Relaxed surfaces of MgTi5N6 (C2/m)

Miller indices refer to the conventional cell with roughly a = 5.2 Å, b = 9.0 Å, c = 5.2 Å, beta = 109.5°. A slab's termination, or an adsorbate's site, needn't be the most stable one. Unless it was free, the lattice is the bulk crystal's, which may come from another functional.

A (131) slab (5 Mg, 30 N and 25 Ti atoms), relaxed in r2SCAN:
60
Lattice="6.6927 0 0 2.6947 8.0469 0 0 0 23.207" pbc="T T F"
N 6.689 0.044 7.329
N 2.676 1.34 7.321
N 5.379 2.682 7.34
N 4.08 5.343 7.346
Mg 2.021 6.031 7.256
N 1.334 3.98 7.351
N 6.662 6.709 7.35
Ti 4.707 0.669 7.501
Ti 7.362 2.012 7.495
Ti 3.358 3.343 7.503
Ti 6.036 4.686 7.471
Ti 4.698 7.377 7.501
N 6.029 4.689 9.441
N 4.697 0.669 9.489
Mg 2.666 1.335 9.507
N 7.343 2.012 9.452
Ti 5.336 2.678 9.496
N 3.353 3.341 9.47
Ti 1.394 4.074 9.498
Ti 3.982 5.385 9.508
N 2.025 6.039 9.494
Ti 6.738 6.703 9.486
N 4.717 7.372 9.474
Ti 2.692 7.97 9.484
Ti 3.386 3.368 11.528
Ti 4.681 7.359 11.548
Ti 4.686 0.669 11.604
N 2.687 1.341 11.614
N 5.373 2.683 11.605
N 1.357 4.025 11.608
Mg 6.033 4.693 11.604
N 4.017 5.361 11.599
N 6.694 6.703 11.602
N 9.379 8.045 11.593
Ti 0.693 2.027 11.659
Ti 8.68 6.018 11.679
Mg 0.013 0.004 13.7
N 4.675 0.669 13.718
Ti 2.682 1.416 13.723
N 7.35 2.014 13.733
Ti 5.328 2.682 13.721
N 3.349 3.347 13.713
Ti 1.392 4.001 13.699
Ti 3.979 5.312 13.709
N 8.713 6.044 13.737
Ti 6.731 6.708 13.711
N 6.038 4.697 13.766
N 4.723 7.374 13.755
Ti 4.665 0.67 15.706
Ti 0.676 2.009 15.706
Ti 6.03 4.7 15.736
Ti 8.709 6.043 15.704
Ti 4.705 7.374 15.712
N 2.683 1.295 15.878
N 5.404 2.677 15.857
N 7.986 4.043 15.861
N 4.04 5.405 15.856
N 6.688 6.704 15.867
N 2.697 8.046 15.886
Mg 3.353 3.355 15.951

A (10-1) slab (5 Mg, 30 N and 25 Ti atoms), relaxed in r2SCAN:
60
Lattice="5.9836 0 0 0 8.9748 0 0 0 23.2051" pbc="T T F"
N 0.003 0 7.297
N 2.986 0 7.323
N 3.036 2.967 7.343
Mg 1.493 4.487 7.266
N 3.036 6.007 7.343
N 5.945 2.959 7.359
N 5.945 6.015 7.359
Ti 1.493 1.464 7.493
Ti 4.499 1.484 7.498
Ti 4.471 4.487 7.462
Ti 1.493 7.511 7.493
Ti 4.499 7.491 7.498
N 4.473 4.487 9.447
Ti 0.02 0 9.469
Mg 3.001 0 9.503
N 1.489 1.5 9.481
N 4.503 1.508 9.467
Ti 2.951 3.015 9.492
Ti 0.029 3.051 9.51
N 1.501 4.487 9.464
Ti 0.029 5.924 9.51
Ti 2.951 5.96 9.492
N 1.489 7.475 9.481
N 4.503 7.466 9.467
N 3.002 0 11.593
N 5.963 0 11.612
Ti 1.491 1.46 11.603
Ti 4.482 1.475 11.603
N 0.004 2.988 11.59
N 2.977 2.988 11.615
Ti 1.491 4.487 11.603
Mg 4.482 4.487 11.603
N 0.004 5.987 11.59
N 2.977 5.987 11.615
Ti 1.491 7.515 11.603
Ti 4.482 7.5 11.603
Ti 2.962 0 13.736
Mg 5.964 0 13.702
N 1.492 1.5 13.724
N 4.462 1.508 13.738
Ti 0.03 3.015 13.713
Ti 2.952 3.051 13.695
N 1.48 4.487 13.741
Ti 2.952 5.924 13.695
Ti 0.03 5.96 13.713
N 1.492 7.475 13.724
N 4.462 7.466 13.738
N 4.492 4.487 13.758
Ti 1.488 1.464 15.712
Ti 4.465 1.484 15.707
Ti 4.494 4.487 15.744
Ti 1.488 7.511 15.712
Ti 4.465 7.491 15.707
N 3.02 2.959 15.846
N 3.02 6.015 15.846
N 2.978 0 15.908
N 5.979 0 15.882
N 5.929 2.967 15.862
Mg 1.488 4.487 15.939
N 5.929 6.007 15.862
